Relaxed structures from a DFT study of these cases:
- MoOF4 adsorbed on a full inhibitor layer of (dimethylamino)trimethylsilane (bound by SiMe3(NMe2) → SiC5H14N* + ½ H2; 2.0 per nm²) on bare Mo(110)
- the reaction MoOF4 → MoOF3* + F* at a full inhibitor layer of (dimethylamino)trimethylsilane (bound by SiMe3(NMe2) → SiC5H14N* + ½ H2; 2.0 per nm²) on bare Mo(110)
- MoOF4 adsorbed on a full inhibitor layer of (dimethylamino)trimethylsilane (bound by SiMe3(NMe2) → SiC5H14N* + ½ H2; 2.0 per nm²), less one molecule per cell, on bare Mo(110)
- the reaction MoOF4 → MoOF3* + F* at a full inhibitor layer of (dimethylamino)trimethylsilane (bound by SiMe3(NMe2) → SiC5H14N* + ½ H2; 2.0 per nm²), less one molecule per cell, on bare Mo(110)

They can include metastable forms and reference structures, such as a clean host or a free molecule. Learned potentials proposed many of the starting structures, and made any amorphous part.

A slab (C15F4H42Mo89N3OSi3), relaxed in r2SCAN+rVV10 with the first 44 atoms held:
157
Lattice="12.9631 0 0 -6.1003 11.8623 0 0 0 25" pbc="T T F"
Mo 6.482 0 6
Mo 9.15 0.539 6
Mo 11.819 1.078 6
Mo 1.525 1.618 6
Mo 4.194 2.157 6
Mo 6.863 2.696 6
Mo 9.532 3.235 6
Mo -0.762 3.774 6
Mo 1.906 4.314 6
Mo 4.575 4.853 6
Mo 7.244 5.392 6
Mo -3.05 5.931 6
Mo -0.381 6.47 6
Mo 2.288 7.01 6
Mo 4.957 7.549 6
Mo 7.625 8.088 6
Mo -2.669 8.627 6
Mo 0 9.166 6
Mo 2.669 9.706 6
Mo 5.338 10.245 6
Mo -4.957 10.784 6
Mo -2.288 11.323 6
Mo 0 0 8.223
Mo 2.669 0.539 8.223
Mo 5.338 1.078 8.223
Mo 8.007 1.618 8.223
Mo 10.676 2.157 8.223
Mo 0.381 2.696 8.223
Mo 3.05 3.235 8.223
Mo 5.719 3.774 8.223
Mo 8.388 4.314 8.223
Mo -1.906 4.853 8.223
Mo 0.763 5.392 8.223
Mo 3.431 5.931 8.223
Mo 6.1 6.47 8.223
Mo 8.769 7.01 8.223
Mo -1.525 7.549 8.223
Mo 1.144 8.088 8.223
Mo 3.813 8.627 8.223
Mo 6.482 9.166 8.223
Mo -3.813 9.706 8.223
Mo -1.144 10.245 8.223
Mo 1.525 10.784 8.223
Mo 4.194 11.323 8.223
Mo 6.473 0.006 10.412
Mo 11.817 1.079 10.435
Mo 4.197 2.128 10.438
Mo -0.341 6.459 10.407
Mo -2.719 8.652 10.403
Mo -4.983 10.811 10.439
Mo 9.146 0.537 10.471
Mo 1.527 1.626 10.463
Mo 6.877 2.721 10.473
Mo 9.529 3.245 10.488
Mo -0.774 3.765 10.468
Mo 1.905 4.312 10.456
Mo 4.581 4.845 10.458
Mo 7.252 5.406 10.474
Mo 9.894 5.913 10.513
Mo 2.311 7.041 10.502
Mo 4.96 7.549 10.463
Mo 7.629 8.092 10.47
Mo -0.002 9.164 10.477
Mo 2.657 9.699 10.477
Mo 5.305 10.214 10.488
Mo -2.299 11.309 10.46
Mo 5.307 1.055 12.532
Mo 7.963 1.574 12.538
Mo -0.003 0.014 12.563
Mo 10.663 2.163 12.65
Mo 0.402 2.67 12.635
Mo 3.042 3.264 12.567
Mo 5.692 3.787 12.561
Mo -1.874 4.873 12.615
Mo 0.778 5.341 12.581
Mo 3.473 5.952 12.577
Mo 6.133 6.471 12.563
Mo -1.526 7.546 12.552
Mo 6.526 9.192 12.579
Mo -3.825 9.699 12.6
Mo -1.084 10.301 12.598
Mo 1.515 10.702 12.606
Mo 4.235 11.384 12.618
Mo 2.621 0.55 12.705
Mo 8.72 6.911 12.746
Mo 1.164 8.016 12.719
Mo 8.438 4.279 12.871
Mo 3.84 8.625 12.884
O -2.274 9.185 13.83
C 1.555 3.493 14.425
C 10.186 3.815 14.449
C 3.09 10.421 14.38
H 6.801 1.412 14.516
H 2.673 3.759 14.489
H 10.595 2.758 14.623
H 2.011 10.704 14.612
H 3.667 11.385 14.599
F 0.636 7.299 14.713
H -1.913 4.444 14.775
H 1.112 4.391 14.91
H 3.913 5.817 14.872
F -3.521 7.299 14.907
Mo -1.52 7.542 14.893
H 8.546 1.444 14.965
H 5.435 3.487 14.991
H 6.074 6.807 14.967
N 2.561 0.68 15.143
H 4.429 1.671 15.232
C 7.55 1.824 15.235
N 7.53 3.28 15.212
N 4.26 7.871 15.215
H 6.285 8.532 15.294
H -1.579 11.755 15.263
H 2.465 6.75 15.415
H -5.099 11.111 15.363
H 12.266 1.04 15.461
C 3.538 6.631 15.533
C 5.674 7.661 15.541
H -3.458 10.456 15.487
C 3.963 0.764 15.621
Si 1.563 2.115 15.693
C 6.243 3.769 15.694
C -4.097 11.303 15.747
H 6.252 4.851 15.778
Si 9.028 3.942 15.921
F -0.806 9.05 15.851
Si 3.574 9.397 15.861
F -1.358 5.986 16.011
H 5.726 10.618 16.129
H 7.283 1.401 16.215
C -0.139 1.588 16.223
H 8.041 6.234 16.22
H -0.688 2.514 16.423
H 1.303 8.596 16.502
H 3.754 6.296 16.559
H 5.806 7.423 16.607
H 4.015 0.773 16.717
H 5.98 3.329 16.669
C 8.584 5.507 16.815
C 4.915 10.305 16.789
H -4.13 11.38 16.843
H 9.961 1.814 16.919
H 3.369 3.237 17.032
C 2.162 9.038 17.004
H -0.119 1.005 17.147
C 2.384 2.812 17.236
H 9.485 5.99 17.192
H 4.484 11.21 17.227
C 9.616 2.785 17.28
H 1.824 9.978 17.453
H 1.749 3.619 17.614
H 5.337 9.712 17.604
H 7.971 5.207 17.673
H 10.448 3.253 17.814
H 2.476 8.38 17.819
H 2.491 2.076 18.037
H 8.818 2.618 18.01

A slab (C15F4H42Mo89N3OSi3), relaxed in r2SCAN+rVV10 with the first 44 atoms held:
157
Lattice="12.9631 0 0 -6.1003 11.8623 0 0 0 25" pbc="T T F"
Mo 6.482 0 6
Mo 9.15 0.539 6
Mo 11.819 1.078 6
Mo 1.525 1.618 6
Mo 4.194 2.157 6
Mo 6.863 2.696 6
Mo 9.532 3.235 6
Mo -0.762 3.774 6
Mo 1.906 4.314 6
Mo 4.575 4.853 6
Mo 7.244 5.392 6
Mo -3.05 5.931 6
Mo -0.381 6.47 6
Mo 2.288 7.01 6
Mo 4.957 7.549 6
Mo 7.625 8.088 6
Mo -2.669 8.627 6
Mo 0 9.166 6
Mo 2.669 9.706 6
Mo 5.338 10.245 6
Mo -4.957 10.784 6
Mo -2.288 11.323 6
Mo 0 0 8.223
Mo 2.669 0.539 8.223
Mo 5.338 1.078 8.223
Mo 8.007 1.618 8.223
Mo 10.676 2.157 8.223
Mo 0.381 2.696 8.223
Mo 3.05 3.235 8.223
Mo 5.719 3.774 8.223
Mo 8.388 4.314 8.223
Mo -1.906 4.853 8.223
Mo 0.763 5.392 8.223
Mo 3.431 5.931 8.223
Mo 6.1 6.47 8.223
Mo 8.769 7.01 8.223
Mo -1.525 7.549 8.223
Mo 1.144 8.088 8.223
Mo 3.813 8.627 8.223
Mo 6.482 9.166 8.223
Mo -3.813 9.706 8.223
Mo -1.144 10.245 8.223
Mo 1.525 10.784 8.223
Mo 4.194 11.323 8.223
Mo 6.475 0.014 10.408
Mo 11.818 1.075 10.44
Mo 4.197 2.131 10.44
Mo -0.346 6.463 10.393
Mo -2.726 8.655 10.398
Mo 9.149 0.534 10.473
Mo 1.53 1.623 10.466
Mo 6.876 2.724 10.476
Mo 9.528 3.237 10.485
Mo -0.767 3.766 10.468
Mo 1.908 4.313 10.45
Mo 4.579 4.849 10.463
Mo 7.252 5.407 10.481
Mo 9.875 5.895 10.486
Mo 2.312 7.035 10.508
Mo 4.964 7.548 10.471
Mo 7.622 8.097 10.467
Mo 0.007 9.166 10.472
Mo 2.664 9.695 10.482
Mo 5.307 10.214 10.493
Mo -4.976 10.808 10.451
Mo -2.297 11.312 10.459
Mo 5.305 1.064 12.534
Mo -1.574 7.531 12.458
Mo 0.002 0.002 12.568
Mo 7.968 1.576 12.55
Mo 0.401 2.663 12.632
Mo 3.032 3.287 12.561
Mo 5.683 3.797 12.569
Mo -1.861 4.885 12.588
Mo 0.765 5.37 12.621
Mo 3.451 5.979 12.591
Mo 6.137 6.482 12.569
Mo 6.547 9.184 12.592
Mo -3.782 9.667 12.621
Mo -1.059 10.296 12.589
Mo 1.518 10.733 12.589
Mo 4.239 11.379 12.626
Mo 2.631 0.541 12.706
Mo 10.664 2.165 12.653
Mo 8.768 6.892 12.755
Mo 1.085 7.98 12.754
Mo 8.44 4.264 12.874
Mo 3.846 8.642 12.879
O -2.155 9.118 13.828
C 1.55 3.514 14.401
C 10.215 3.875 14.445
C 3.063 10.392 14.388
H 6.886 1.413 14.535
H 2.664 3.801 14.468
H 10.655 2.838 14.638
H 1.969 10.626 14.607
H 3.59 11.378 14.6
H -1.896 4.542 14.738
F -3.191 7.072 14.747
Mo -1.124 7.549 14.81
H 1.091 4.408 14.883
H 3.754 5.813 14.946
F 0.833 8.154 14.947
H 8.629 1.487 15.004
H 5.477 3.487 14.955
H 5.944 6.69 14.965
N 2.596 0.703 15.129
H 4.465 1.696 15.193
N 7.577 3.312 15.196
N 4.206 7.854 15.243
H -1.546 11.779 15.237
C 7.624 1.855 15.252
H 6.266 8.394 15.313
H -5.053 11.126 15.372
H 12.289 1.089 15.478
H 2.356 6.828 15.454
H -3.404 10.477 15.496
C 4.001 0.793 15.594
C 3.42 6.659 15.584
C 5.608 7.56 15.554
Si 1.596 2.142 15.68
C 6.278 3.781 15.665
C -4.049 11.323 15.746
H 6.272 4.862 15.754
H 5.833 10.592 15.844
Si 9.055 4.024 15.907
F -0.757 6.015 15.895
Si 3.635 9.429 15.883
H 8.083 6.33 16.088
H 7.347 1.452 16.236
C -0.096 1.617 16.24
F -1.54 8.722 16.304
H -0.631 2.544 16.472
H 6.012 3.333 16.635
H 3.61 6.342 16.621
H 5.736 7.298 16.616
C 5.095 10.335 16.608
H 4.064 0.808 16.689
C 8.62 5.632 16.724
H -4.075 11.408 16.842
H 9.994 1.936 16.978
H 3.423 3.285 16.972
H 1.469 8.727 16.958
H 4.736 11.273 17.042
H -0.06 1.012 17.149
H 9.527 6.137 17.062
C 2.441 2.863 17.197
C 9.645 2.917 17.305
C 2.392 9.221 17.251
H 5.592 9.772 17.402
H 1.812 3.676 17.571
H 8.015 5.392 17.606
H 2.136 10.213 17.634
H 10.473 3.407 17.824
H 2.561 2.14 18.008
H 8.848 2.769 18.04
H 2.844 8.667 18.08

A slab (C15F4H42Mo89N3OSi3, net moment 1.4 μB), relaxed in r2SCAN+rVV10 with the first 44 atoms held:
157
Lattice="12.9631 0 0 -6.1003 11.8623 0 0 0 25" pbc="T T F"
Mo 6.482 0 6
Mo 9.15 0.539 6
Mo 11.819 1.078 6
Mo 1.525 1.618 6
Mo 4.194 2.157 6
Mo 6.863 2.696 6
Mo 9.532 3.235 6
Mo -0.762 3.774 6
Mo 1.906 4.314 6
Mo 4.575 4.853 6
Mo 7.244 5.392 6
Mo -3.05 5.931 6
Mo -0.381 6.47 6
Mo 2.288 7.01 6
Mo 4.957 7.549 6
Mo 7.625 8.088 6
Mo -2.669 8.627 6
Mo 0 9.166 6
Mo 2.669 9.706 6
Mo 5.338 10.245 6
Mo -4.957 10.784 6
Mo -2.288 11.323 6
Mo 0 0 8.223
Mo 2.669 0.539 8.223
Mo 5.338 1.078 8.223
Mo 8.007 1.618 8.223
Mo 10.676 2.157 8.223
Mo 0.381 2.696 8.223
Mo 3.05 3.235 8.223
Mo 5.719 3.774 8.223
Mo 8.388 4.314 8.223
Mo -1.906 4.853 8.223
Mo 0.763 5.392 8.223
Mo 3.431 5.931 8.223
Mo 6.1 6.47 8.223
Mo 8.769 7.01 8.223
Mo -1.525 7.549 8.223
Mo 1.144 8.088 8.223
Mo 3.813 8.627 8.223
Mo 6.482 9.166 8.223
Mo -3.813 9.706 8.223
Mo -1.144 10.245 8.223
Mo 1.525 10.784 8.223
Mo 4.194 11.323 8.223
Mo 6.475 0.014 10.407
Mo 11.818 1.075 10.437
Mo 4.196 2.13 10.44
Mo -0.346 6.46 10.399
Mo -2.723 8.651 10.407
Mo 9.148 0.535 10.47
Mo 1.528 1.623 10.464
Mo 6.875 2.725 10.475
Mo 9.527 3.242 10.486
Mo -0.773 3.765 10.466
Mo 1.907 4.312 10.451
Mo 4.578 4.847 10.461
Mo 7.252 5.409 10.478
Mo 9.881 5.905 10.498
Mo 2.309 7.034 10.501
Mo 4.961 7.547 10.47
Mo 7.624 8.096 10.468
Mo 0.006 9.164 10.468
Mo 2.661 9.695 10.481
Mo 5.307 10.214 10.49
Mo -4.977 10.807 10.451
Mo -2.296 11.312 10.458
Mo 5.303 1.065 12.535
Mo 7.961 1.571 12.543
Mo -1.559 7.545 12.492
Mo 0.004 0.005 12.566
Mo 10.663 2.161 12.649
Mo 0.399 2.664 12.631
Mo 3.033 3.282 12.563
Mo 5.681 3.797 12.562
Mo -1.865 4.879 12.603
Mo 0.764 5.353 12.599
Mo 3.447 5.971 12.59
Mo 6.134 6.481 12.567
Mo 6.544 9.187 12.587
Mo -3.78 9.677 12.62
Mo -1.069 10.299 12.581
Mo 1.509 10.72 12.594
Mo 4.236 11.381 12.622
Mo 2.627 0.542 12.71
Mo 1.101 8.014 12.731
Mo 8.736 6.897 12.777
Mo 8.442 4.272 12.872
Mo 3.839 8.636 12.872
O -2.145 9.124 13.831
C 1.545 3.508 14.409
C 10.204 3.831 14.441
C 3.071 10.405 14.378
H 6.796 1.46 14.512
H 2.658 3.788 14.478
H 10.643 2.785 14.616
H 1.982 10.66 14.603
H 3.616 11.384 14.598
H -1.899 4.485 14.747
F -3.503 7.151 14.785
H 8.55 1.466 14.937
H 1.085 4.4 14.893
H 3.733 5.812 14.914
Mo -1.396 7.427 14.916
F 0.632 7.95 14.873
H 5.461 3.571 15.033
H 5.938 6.687 14.964
N 2.593 0.705 15.13
H 4.437 1.742 15.21
C 7.561 1.853 15.226
N 7.555 3.309 15.224
N 4.194 7.85 15.228
H -1.529 11.828 15.224
H 6.253 8.394 15.31
H 2.337 6.832 15.432
H -5.032 11.103 15.375
H 12.289 1.034 15.454
C 5.595 7.558 15.548
H -3.374 10.48 15.504
C 3.995 0.822 15.596
C 3.402 6.656 15.559
Si 1.576 2.13 15.68
C 6.282 3.802 15.739
C -4.032 11.317 15.749
Si 9.07 3.941 15.929
H 6.317 4.878 15.872
Si 3.604 9.417 15.87
H 5.809 10.564 15.949
F -0.875 5.882 15.976
H 7.305 1.417 16.203
C -0.117 1.584 16.215
H 8.131 6.248 16.276
H -0.669 2.505 16.423
F -1.755 8.619 16.399
H 3.593 6.325 16.591
H 5.717 7.299 16.612
H 4.058 0.821 16.691
H 6.022 3.326 16.697
C 5.035 10.302 16.673
C 8.709 5.519 16.836
H 1.351 8.763 16.75
H -4.06 11.405 16.845
H 9.978 1.784 16.886
H 3.372 3.284 17.004
H -0.085 0.995 17.135
H 9.641 6.003 17.134
C 2.275 9.18 17.146
H 4.667 11.234 17.11
C 2.393 2.846 17.214
C 9.646 2.752 17.264
H 5.491 9.719 17.477
H 1.748 3.648 17.587
H 2.045 10.155 17.586
H 8.169 5.242 17.747
H 10.481 3.2 17.808
H 2.513 2.117 18.019
H 8.845 2.581 17.99
H 2.629 8.538 17.958

A slab (C15F4H42Mo89N3OSi3), relaxed in r2SCAN+rVV10 with the first 44 atoms held:
157
Lattice="12.9631 0 0 -6.1003 11.8623 0 0 0 25" pbc="T T F"
Mo 6.482 0 6
Mo 9.15 0.539 6
Mo 11.819 1.078 6
Mo 1.525 1.618 6
Mo 4.194 2.157 6
Mo 6.863 2.696 6
Mo 9.532 3.235 6
Mo -0.762 3.774 6
Mo 1.906 4.314 6
Mo 4.575 4.853 6
Mo 7.244 5.392 6
Mo -3.05 5.931 6
Mo -0.381 6.47 6
Mo 2.288 7.01 6
Mo 4.957 7.549 6
Mo 7.625 8.088 6
Mo -2.669 8.627 6
Mo 0 9.166 6
Mo 2.669 9.706 6
Mo 5.338 10.245 6
Mo -4.957 10.784 6
Mo -2.288 11.323 6
Mo 0 0 8.223
Mo 2.669 0.539 8.223
Mo 5.338 1.078 8.223
Mo 8.007 1.618 8.223
Mo 10.676 2.157 8.223
Mo 0.381 2.696 8.223
Mo 3.05 3.235 8.223
Mo 5.719 3.774 8.223
Mo 8.388 4.314 8.223
Mo -1.906 4.853 8.223
Mo 0.763 5.392 8.223
Mo 3.431 5.931 8.223
Mo 6.1 6.47 8.223
Mo 8.769 7.01 8.223
Mo -1.525 7.549 8.223
Mo 1.144 8.088 8.223
Mo 3.813 8.627 8.223
Mo 6.482 9.166 8.223
Mo -3.813 9.706 8.223
Mo -1.144 10.245 8.223
Mo 1.525 10.784 8.223
Mo 4.194 11.323 8.223
Mo 11.821 1.08 10.433
Mo 4.195 2.128 10.437
Mo 6.88 2.705 10.446
Mo 1.892 4.312 10.441
Mo 4.579 4.84 10.442
Mo 7.24 5.392 10.446
Mo 7.624 8.099 10.449
Mo 0.368 11.855 10.434
Mo 9.151 0.532 10.461
Mo 1.528 1.622 10.469
Mo 9.539 3.242 10.483
Mo -0.762 3.767 10.461
Mo 9.899 5.916 10.478
Mo -0.378 6.478 10.468
Mo 2.32 7.02 10.465
Mo 4.963 7.55 10.451
Mo -2.668 8.641 10.49
Mo -0.003 9.157 10.472
Mo 2.668 9.694 10.49
Mo 5.309 10.22 10.485
Mo -4.963 10.8 10.454
Mo -2.305 11.315 10.463
Mo 5.307 1.1 12.522
Mo 5.665 3.796 12.549
Mo 3.477 5.969 12.549
Mo 0.017 0 12.578
Mo 7.987 1.579 12.558
Mo 10.684 2.169 12.636
Mo 0.402 2.668 12.607
Mo 3.038 3.3 12.554
Mo 0.773 5.348 12.598
Mo 6.109 6.482 12.551
Mo 8.669 6.896 12.575
Mo 6.548 9.188 12.578
Mo 1.561 10.71 12.604
Mo 4.251 11.372 12.603
Mo 2.628 0.558 12.705
Mo 8.278 4.219 12.735
Mo -1.939 4.794 12.704
Mo -1.553 7.548 12.679
Mo 1.165 7.986 12.729
Mo -3.807 9.685 12.677
Mo -1.126 10.272 12.656
Mo 3.914 8.631 12.877
O -2.313 9.115 13.981
F -2.688 6.46 14.074
C 1.492 3.571 14.375
C 3.176 10.402 14.411
H 2.614 3.829 14.456
H 7.002 1.691 14.57
C 10.777 3.66 14.648
Mo -0.343 8.673 14.616
H 2.105 10.681 14.639
H 3.744 11.357 14.63
H 10.866 2.54 14.744
H 8.803 1.6 14.819
H 1.06 4.5 14.823
H 6.165 6.818 14.904
F -0.377 10.678 14.879
H 4.115 5.754 15.019
F 1.601 8.17 14.955
H 4.796 0.627 15.117
N 7.934 3.519 15.119
H 5.837 3.783 15.144
H -1.22 4.005 15.053
N 2.705 0.945 15.152
C 7.866 2.054 15.181
H 4.303 2.335 15.184
H 6.355 8.552 15.196
N 4.347 7.83 15.278
H 12.371 0.906 15.442
C 4.079 1.333 15.547
C 5.786 7.669 15.497
H -4.647 11.126 15.504
H 2.643 6.595 15.59
H -2.911 10.794 15.565
Si 1.531 2.231 15.686
C 6.717 4.048 15.749
C 3.723 6.555 15.673
H 6.766 5.129 15.816
H 8.664 6.45 15.79
F -0.779 7.263 15.847
C -3.682 11.517 15.83
Si 9.467 4.079 15.901
Si 3.701 9.385 15.902
H 5.907 10.572 15.93
C -0.062 1.445 16.229
H 7.682 1.675 16.195
C 9.221 5.827 16.491
H 4.202 1.301 16.639
H -0.72 2.235 16.597
H -2.773 6.309 16.637
H 6.015 7.443 16.551
H 3.998 6.288 16.704
C 5.142 10.308 16.661
H 6.573 3.627 16.756
H -3.685 11.637 16.923
H 0.125 0.762 17.061
H 3.145 3.583 17.066
H 1.611 9.883 17.121
H 4.761 11.241 17.088
C 2.206 3.052 17.239
H 9.938 2.006 17.265
C 2.451 9.201 17.286
H 8.69 5.806 17.447
H 2.032 8.198 17.355
C 9.713 3.056 17.461
H 5.611 9.746 17.474
H 1.469 3.793 17.567
H 10.549 3.471 18.032
H 2.358 2.353 18.065
H 8.833 3.101 18.111
H 2.906 9.459 18.245

A slab (C10F4H28Mo89N2OSi2), relaxed in r2SCAN+rVV10 with the first 44 atoms held:
136
Lattice="12.9631 0 0 -6.1003 11.8623 0 0 0 25" pbc="T T F"
Mo 6.482 0 6
Mo 9.15 0.539 6
Mo 11.819 1.078 6
Mo 1.525 1.618 6
Mo 4.194 2.157 6
Mo 6.863 2.696 6
Mo 9.532 3.235 6
Mo -0.762 3.774 6
Mo 1.906 4.314 6
Mo 4.575 4.853 6
Mo 7.244 5.392 6
Mo -3.05 5.931 6
Mo -0.381 6.47 6
Mo 2.288 7.01 6
Mo 4.957 7.549 6
Mo 7.625 8.088 6
Mo -2.669 8.627 6
Mo 0 9.166 6
Mo 2.669 9.706 6
Mo 5.338 10.245 6
Mo -4.957 10.784 6
Mo -2.288 11.323 6
Mo 0 0 8.223
Mo 2.669 0.539 8.223
Mo 5.338 1.078 8.223
Mo 8.007 1.618 8.223
Mo 10.676 2.157 8.223
Mo 0.381 2.696 8.223
Mo 3.05 3.235 8.223
Mo 5.719 3.774 8.223
Mo 8.388 4.314 8.223
Mo -1.906 4.853 8.223
Mo 0.763 5.392 8.223
Mo 3.431 5.931 8.223
Mo 6.1 6.47 8.223
Mo 8.769 7.01 8.223
Mo -1.525 7.549 8.223
Mo 1.144 8.088 8.223
Mo 3.813 8.627 8.223
Mo 6.482 9.166 8.223
Mo -3.813 9.706 8.223
Mo -1.144 10.245 8.223
Mo 1.525 10.784 8.223
Mo 4.194 11.323 8.223
Mo 6.44 0.032 10.411
Mo 9.147 0.552 10.447
Mo -0.759 3.752 10.43
Mo 4.967 7.541 10.445
Mo 7.604 8.098 10.44
Mo -2.298 11.3 10.442
Mo 11.815 1.073 10.464
Mo 1.529 1.619 10.466
Mo 4.177 2.147 10.469
Mo 6.882 2.72 10.464
Mo 9.532 3.229 10.467
Mo 1.897 4.312 10.47
Mo 4.573 4.842 10.458
Mo 7.242 5.389 10.471
Mo 9.895 5.917 10.466
Mo -0.374 6.467 10.48
Mo 2.304 7.023 10.46
Mo -2.677 8.616 10.476
Mo -0.003 9.167 10.481
Mo 2.682 9.706 10.456
Mo 5.335 10.23 10.477
Mo -4.945 10.798 10.471
Mo 5.281 1.096 12.5
Mo 1.496 10.874 12.487
Mo 0.055 0.026 12.599
Mo 8.053 1.615 12.624
Mo 10.687 2.178 12.581
Mo 3.008 3.311 12.609
Mo 5.696 3.786 12.595
Mo -1.94 4.818 12.58
Mo 0.779 5.456 12.581
Mo 3.434 5.943 12.582
Mo 6.106 6.457 12.575
Mo 8.786 6.936 12.613
Mo -1.571 7.511 12.633
Mo 6.524 9.131 12.559
Mo -3.763 9.687 12.584
Mo 2.688 0.489 12.698
Mo 0.405 2.66 12.656
Mo 1.126 8.093 12.712
Mo 3.832 8.606 12.714
Mo -1.132 10.136 12.668
Mo 4.258 11.317 12.687
Mo 8.305 4.221 12.781
O 0.531 9.68 13.967
C -2.696 6.364 14.345
F 7.723 0.214 14.457
C 1.545 3.183 14.544
H -2.082 5.411 14.542
Mo 2.516 10.082 14.567
H 2.636 3.484 14.654
H -2.051 7.125 14.85
F 3.8 8.539 14.86
F 4.164 11.214 14.884
H 1.058 4.039 15.041
H 6.571 11.814 14.987
H 4.939 0.417 15.057
N 2.821 0.558 15.082
H 4.308 2.072 15.243
N 8.365 4.269 15.161
H 6.662 7.044 15.218
H 6.283 4.694 15.314
H -4.38 10.614 15.291
H 8.943 2.237 15.373
H 10.292 3.384 15.388
H -2.614 10.434 15.354
C 4.153 1.03 15.528
H 6.724 2.979 15.457
Si 1.499 1.677 15.645
Si 8.931 5.941 15.609
C 9.264 3.223 15.722
C 7.019 3.998 15.724
C -3.456 11.066 15.658
C -0.079 0.69 15.777
H 12.014 1.349 15.813
C 7.487 7.083 15.935
H 7.852 8.114 15.924
F 1.978 10.022 16.427
H 4.266 0.927 16.614
H 12.901 0.117 16.709
H 9.231 3.23 16.817
H 7.024 4.082 16.82
H -3.48 11.101 16.756
H 7.087 6.879 16.934
H -2.221 5.265 17.217
C 9.815 5.839 17.262
C 1.903 2.204 17.402
H 2.766 2.869 17.453
H -2.89 6.854 17.576
H 1.047 2.754 17.806
H 9.183 5.411 18.045
H 2.082 1.356 18.069

A slab (C10F4H28Mo89N2OSi2), relaxed in r2SCAN+rVV10 with the first 44 atoms held:
136
Lattice="12.9631 0 0 -6.1003 11.8623 0 0 0 25" pbc="T T F"
Mo 6.482 0 6
Mo 9.15 0.539 6
Mo 11.819 1.078 6
Mo 1.525 1.618 6
Mo 4.194 2.157 6
Mo 6.863 2.696 6
Mo 9.532 3.235 6
Mo -0.762 3.774 6
Mo 1.906 4.314 6
Mo 4.575 4.853 6
Mo 7.244 5.392 6
Mo -3.05 5.931 6
Mo -0.381 6.47 6
Mo 2.288 7.01 6
Mo 4.957 7.549 6
Mo 7.625 8.088 6
Mo -2.669 8.627 6
Mo 0 9.166 6
Mo 2.669 9.706 6
Mo 5.338 10.245 6
Mo -4.957 10.784 6
Mo -2.288 11.323 6
Mo 0 0 8.223
Mo 2.669 0.539 8.223
Mo 5.338 1.078 8.223
Mo 8.007 1.618 8.223
Mo 10.676 2.157 8.223
Mo 0.381 2.696 8.223
Mo 3.05 3.235 8.223
Mo 5.719 3.774 8.223
Mo 8.388 4.314 8.223
Mo -1.906 4.853 8.223
Mo 0.763 5.392 8.223
Mo 3.431 5.931 8.223
Mo 6.1 6.47 8.223
Mo 8.769 7.01 8.223
Mo -1.525 7.549 8.223
Mo 1.144 8.088 8.223
Mo 3.813 8.627 8.223
Mo 6.482 9.166 8.223
Mo -3.813 9.706 8.223
Mo -1.144 10.245 8.223
Mo 1.525 10.784 8.223
Mo 4.194 11.323 8.223
Mo -0.75 3.762 10.414
Mo 4.567 4.841 10.447
Mo -0.404 6.452 10.447
Mo 4.966 7.533 10.433
Mo 7.612 8.114 10.436
Mo 6.479 0.007 10.461
Mo 9.119 0.548 10.475
Mo 11.813 1.086 10.46
Mo 1.53 1.62 10.457
Mo 4.197 2.133 10.458
Mo 6.869 2.717 10.467
Mo 9.538 3.232 10.477
Mo 1.897 4.307 10.453
Mo 7.245 5.397 10.472
Mo 9.895 5.924 10.464
Mo 2.296 7.026 10.475
Mo -2.675 8.619 10.462
Mo 0.014 9.172 10.48
Mo 2.685 9.723 10.499
Mo 5.34 10.226 10.474
Mo -4.945 10.807 10.466
Mo -2.281 11.312 10.451
Mo 6.095 6.478 12.531
Mo 6.529 9.171 12.549
Mo 0.051 0.05 12.604
Mo 5.356 1.079 12.566
Mo 7.993 1.619 12.586
Mo 10.728 2.267 12.601
Mo 0.383 2.672 12.637
Mo 3.027 3.292 12.598
Mo 5.692 3.774 12.588
Mo -1.959 4.837 12.588
Mo 0.774 5.398 12.592
Mo 3.457 5.908 12.568
Mo 8.799 6.987 12.607
Mo -1.521 7.573 12.642
Mo 1.059 7.964 12.623
Mo -3.787 9.71 12.597
Mo -1.177 10.213 12.572
Mo 2.667 0.522 12.704
Mo 3.875 8.555 12.697
Mo 4.245 11.335 12.703
Mo 8.282 4.325 12.753
Mo 1.451 10.789 12.753
O 2.108 9.029 13.945
F 9.721 1.224 14.113
C -2.671 6.406 14.327
C 1.525 3.3 14.494
H -2.101 5.427 14.535
H 2.627 3.577 14.601
Mo 3.408 10.285 14.74
H -1.978 7.152 14.8
F 1.713 11.356 14.936
H 12.532 0.188 15.001
H 1.063 4.172 14.993
F 4.461 8.608 14.958
H 4.858 0.422 15.088
N 2.747 0.644 15.085
N 8.166 4.524 15.164
H 6.193 5.34 15.225
H 4.288 2.1 15.256
H 6.289 3.569 15.28
H 6.924 7.562 15.272
H -4.545 10.762 15.321
H -2.791 10.488 15.35
C 4.09 1.067 15.547
H 8.331 2.441 15.485
H 9.873 3.301 15.503
Si 1.456 1.814 15.629
C 6.76 4.499 15.627
Si 8.97 6.092 15.626
C -3.593 11.164 15.669
C -0.153 0.896 15.798
C 8.827 3.359 15.804
H 11.978 1.602 15.857
C 7.726 7.432 16.001
H 8.264 8.383 16.046
F 4.294 11.158 16.171
H 4.182 0.969 16.636
H 12.801 0.31 16.722
H 6.702 4.518 16.725
H -3.596 11.206 16.768
H 8.763 3.423 16.896
H 7.28 7.254 16.985
H -2.261 5.116 17.166
C 9.882 5.832 17.246
C 1.901 2.38 17.364
H 2.79 3.014 17.388
H -2.653 6.791 17.553
H 1.069 2.971 17.758
H 9.219 5.502 18.05
H 2.055 1.545 18.053
